Relaxed point defects in ThSnTe3 (Pnma)

Each is one defect in a periodic cell, named by the atoms that it adds and removes. Nearby atoms may have rearranged, and its site needn't be the most stable one. Unless it was free, the lattice is the bulk crystal's, which may come from another functional.

In in place of one Sn atom (InSn11Te36Th12, charge +1), relaxed in r2SCAN+rVV10:
60
Lattice="0 0 12.1771 12.2772 0 0 0 13.6974 0" pbc="T T T"
Sn 2.02 3.426 0.537
Sn 2.024 12.57 0.542
Sn 2.014 7.994 0.554
Te 7.507 7.992 0.729
Te 7.557 3.432 0.757
Te 7.563 12.558 0.76
Te 11.575 3.424 1.695
Te 11.566 8 1.709
Te 11.58 12.554 1.698
Th 5.957 1.147 2.16
Th 5.939 5.688 2.155
Th 5.951 10.294 2.171
Te 2.716 1.151 2.425
Te 2.707 5.712 2.439
Te 2.721 10.281 2.439
Te 8.858 1.141 3.593
Te 8.839 5.716 3.59
Te 8.846 10.265 3.605
Th 12.109 1.135 3.896
Th 12.101 5.695 3.901
Th 12.124 10.283 3.907
Te 5.389 3.382 4.393
Te 5.436 7.993 4.358
Te 5.384 12.623 4.402
Te 1.404 3.414 5.331
Te 1.406 7.986 5.328
Te 1.426 12.578 5.346
Sn 8.146 3.439 5.471
Sn 8.168 7.991 5.512
Sn 8.152 12.547 5.467
Sn 4.124 5.733 6.573
Sn 4.118 10.203 6.594
Te 10.817 1.145 6.793
Te 10.811 5.722 6.797
Te 10.823 10.281 6.795
In 4.336 1.08 7.095
Te 6.821 5.684 7.795
Te 6.826 10.271 7.796
Te 7.026 1.147 7.851
Th 0.094 3.434 8.212
Th 0.129 8.002 8.222
Th 0.102 12.569 8.222
Te 3.396 3.411 8.469
Te 3.394 7.975 8.512
Te 3.399 12.5 8.53
Te 9.532 3.436 9.727
Te 9.531 7.988 9.705
Te 9.544 12.543 9.727
Th 6.325 3.436 10.047
Th 6.283 7.975 9.978
Th 6.344 12.517 10.047
Te 0.682 1.151 10.409
Te 0.687 5.7 10.406
Te 0.688 10.279 10.413
Te 4.733 1.125 11.406
Te 4.674 5.697 11.402
Te 4.703 10.276 11.408
Sn 10.262 1.143 11.618
Sn 10.256 5.735 11.607
Sn 10.254 10.253 11.599
